Relaxed surfaces of Ni2Zn2Ge (P-3m1)

Miller indices refer to the conventional cell with roughly a = 4.0 Å, c = 5.1 Å. A slab's termination, or an adsorbate's site, needn't be the most stable one. Unless it was free, the lattice is the bulk crystal's, which may come from another functional.

A (11-20) slab (4 Ge, 8 Ni and 8 Zn atoms), relaxed in RPBE:
20
Lattice="5.1235 0 0 0 6.9863 0 0 0 20.0303" pbc="T T F"
Ge 0 3.493 6.904
Zn 3.2 1.122 7.017
Zn 1.923 5.864 7.017
Ni 0.633 1.173 7.079
Ni 4.491 5.813 7.079
Ge 0 0 9.046
Ni 4.438 2.339 9.001
Zn 1.905 2.356 8.998
Ni 0.685 4.648 9.001
Zn 3.218 4.63 8.998
Zn 3.218 1.137 11.033
Ni 0.685 1.154 11.03
Ge 0 3.493 10.984
Zn 1.905 5.849 11.033
Ni 4.438 5.832 11.03
Ni 4.491 2.32 12.951
Zn 1.923 2.371 13.013
Zn 3.2 4.615 13.013
Ni 0.633 4.666 12.951
Ge 0 0 13.126

A (11-20) slab with CO added as an adsorbate (1 C, 4 Ge, 8 Ni, 1 O and 8 Zn atoms), relaxed in RPBE with the first 10 atoms held:
22
Lattice="5.1235 0 0 0 6.9863 0 0 0 20.0303" pbc="T T F"
Ge 0 3.493 5.654
Zn 3.2 1.122 5.767
Ni 0.633 1.173 5.829
Ni 4.491 5.813 5.829
Zn 1.923 5.864 5.767
Zn 1.905 2.356 7.748
Zn 3.218 4.63 7.748
Ge 0 0 7.796
Ni 4.438 2.339 7.751
Ni 0.685 4.648 7.751
Ge 0 3.493 9.731
Zn 3.247 1.118 9.784
Ni 0.679 1.185 9.768
Ni 4.446 5.803 9.767
Zn 1.879 5.871 9.786
Zn 2.016 2.319 11.693
Zn 3.112 4.668 11.694
Ge 0.001 0.002 11.835
Ni 4.578 2.358 11.833
Ni 0.549 4.632 11.829
C 0.009 3.498 13.277
O 0.014 3.501 14.456

A (11-20) slab with CO added as an adsorbate (1 C, 4 Ge, 8 Ni, 1 O and 8 Zn atoms), relaxed in RPBE with the first 10 atoms held:
22
Lattice="5.1235 0 0 0 6.9863 0 0 0 20.0303" pbc="T T F"
Ge 0 3.493 5.654
Zn 3.2 1.122 5.767
Ni 0.633 1.173 5.829
Ni 4.491 5.813 5.829
Zn 1.923 5.864 5.767
Zn 1.905 2.356 7.748
Zn 3.218 4.63 7.748
Ge 0 0 7.796
Ni 4.438 2.339 7.751
Ni 0.685 4.648 7.751
Ge 5.07 3.478 9.746
Ni 4.438 5.804 9.743
Zn 1.901 5.868 9.742
Zn 3.233 1.133 9.809
Ni 0.653 1.181 9.8
Zn 1.984 2.411 11.672
Ni 0.676 4.64 11.685
Zn 3.205 4.691 11.707
Ge 0.079 6.918 11.808
Ni 4.585 2.275 11.907
C 4.519 2.631 13.64
O 4.478 2.817 14.785

A (01-11) slab (6 Ge, 12 Ni and 12 Zn atoms), relaxed in r2SCAN:
30
Lattice="3.94 0 0 -1.97 6.0539 0 0 0 29.7186" pbc="T T F"
Zn 1.97 3.492 7.337
Ni 0 4.941 7.442
Ge 0 0.131 7.643
Ni 1.97 1.188 8.381
Zn 0 2.802 8.661
Zn 0 5.176 9.877
Ni 0 0.732 10.024
Ge 1.97 1.91 10.623
Ni 0 3.087 11.218
Zn 1.97 4.75 11.47
Zn 0 1.01 12.622
Ni 1.97 2.67 12.867
Ge 0 3.834 13.462
Ni 1.97 5.019 14.026
Zn 1.97 0.62 14.272
Zn 1.97 2.942 15.447
Ni 0 4.597 15.693
Ge 1.97 5.781 16.256
Ni 1.97 0.892 16.852
Zn 0 2.552 17.096
Zn 0 4.866 18.248
Ni 0 0.474 18.5
Ge 1.97 1.652 19.096
Ni 0 2.83 19.695
Zn 1.97 4.44 19.842
Zn 0 0.76 21.058
Ni 1.97 2.374 21.337
Ge 0 3.431 22.076
Ni 1.97 4.675 22.277
Zn 1.97 0.07 22.381

A (11-20) slab (6 Ge, 12 Ni and 12 Zn atoms), relaxed in r2SCAN:
30
Lattice="5.0007 0 0 0 6.8242 0 0 0 23.8299" pbc="T T F"
Ge 0 3.412 6.909
Zn 3.114 1.091 7.044
Zn 1.887 5.733 7.044
Ni 0.619 1.139 7.079
Ni 4.381 5.685 7.079
Ni 4.324 2.285 8.935
Ni 0.676 4.539 8.935
Ge 0 0 8.998
Zn 1.85 2.305 8.97
Zn 3.151 4.52 8.97
Ni 0.64 1.142 10.933
Zn 3.124 1.141 10.938
Ge 0 3.412 10.906
Zn 1.877 5.683 10.938
Ni 4.361 5.682 10.933
Ge 0 0 12.924
Zn 1.877 2.271 12.892
Ni 4.361 2.27 12.897
Ni 0.64 4.554 12.897
Zn 3.124 4.553 12.892
Ge 0 3.412 14.832
Ni 0.676 1.127 14.895
Zn 3.151 1.108 14.86
Zn 1.85 5.717 14.86
Ni 4.324 5.697 14.895
Zn 1.887 2.321 16.786
Ni 4.381 2.273 16.751
Zn 3.114 4.503 16.786
Ni 0.619 4.552 16.751
Ge 0 0 16.921

A (10-10) slab (10 Ge, 20 Ni and 20 Zn atoms), relaxed in r2SCAN:
50
Lattice="6.3663 0 0 1.4896 6.1896 0 0 0 31.0406" pbc="T T F"
Ge 0.476 0.379 7.113
Zn 3.611 0.414 8.185
Ni 5.605 1.958 8.212
Zn 1.247 3.416 8.184
Ni 3.213 4.996 8.214
Ni 3.416 2.694 9.231
Zn 5.362 4.226 9.165
Ni 7.3 5.754 9.167
Zn 1.463 1.154 9.402
Ge 5.082 1.479 10.411
Ge 2.619 4.593 10.412
Ni 0.483 0.38 11.537
Ni 4.432 3.496 11.498
Zn 6.366 5.019 11.495
Zn 2.45 1.932 11.6
Ni 4.629 1.146 12.677
Zn 6.592 2.719 12.681
Ni 2.198 4.233 12.686
Zn 4.184 5.776 12.684
Ge 3.935 3.099 13.806
Ge 7.822 6.164 13.824
Ni 5.656 1.945 14.94
Zn 3.674 0.394 14.962
Zn 1.241 3.478 14.961
Ni 3.215 5.043 14.952
Zn 1.473 1.154 16.079
Ni 3.422 2.694 16.089
Zn 5.396 4.259 16.08
Ni 7.347 5.792 16.1
Ge 5.181 1.573 17.216
Ge 2.702 4.638 17.235
Ni 0.518 0.401 18.363
Zn 2.453 1.961 18.357
Ni 4.439 3.504 18.354
Zn 6.411 5.018 18.36
Zn 4.186 5.805 19.44
Ni 4.664 1.167 19.503
Zn 6.637 2.718 19.545
Ni 2.205 4.241 19.543
Ge 0.065 0.068 20.63
Ge 4.018 3.144 20.629
Zn 3.684 0.393 21.639
Ni 3.221 5.043 21.809
Ni 5.703 1.983 21.874
Zn 1.275 3.511 21.876
Ni 3.424 2.741 22.827
Ni 7.398 5.779 22.829
Zn 1.536 1.133 22.855
Zn 5.39 4.321 22.857
Ge 4.671 1.168 23.927

A (01-12) slab (6 Ge, 12 Ni and 12 Zn atoms), relaxed in r2SCAN:
30
Lattice="3.94 0 0 0 8.4603 0 0 0 24.3975" pbc="T T F"
Ge 0 0.039 6.953
Zn 0 2.929 7.138
Ni 1.97 7.252 7.139
Ni 1.97 1.266 7.367
Zn 0 5.752 7.421
Ni 0 1.403 9.038
Zn 1.97 5.675 8.997
Ge 1.97 2.674 9.261
Ni 0 4.07 9.298
Zn 1.97 8.278 9.381
Ni 1.97 4.213 10.998
Zn 0 8.45 11.06
Ge 0 5.506 11.188
Ni 1.97 6.804 11.339
Zn 0 2.556 11.362
Zn 1.97 2.745 13.035
Ni 0 6.957 13.059
Ge 1.97 8.255 13.209
Zn 1.97 5.312 13.338
Ni 0 1.088 13.4
Zn 0 5.484 15.017
Ni 1.97 1.231 15.099
Ge 0 2.627 15.136
Ni 1.97 3.898 15.359
Zn 0 8.086 15.401
Ni 0 4.035 17.031
Zn 1.97 8.01 16.977
Zn 1.97 2.372 17.26
Ni 0 6.51 17.259
Ge 1.97 5.262 17.445
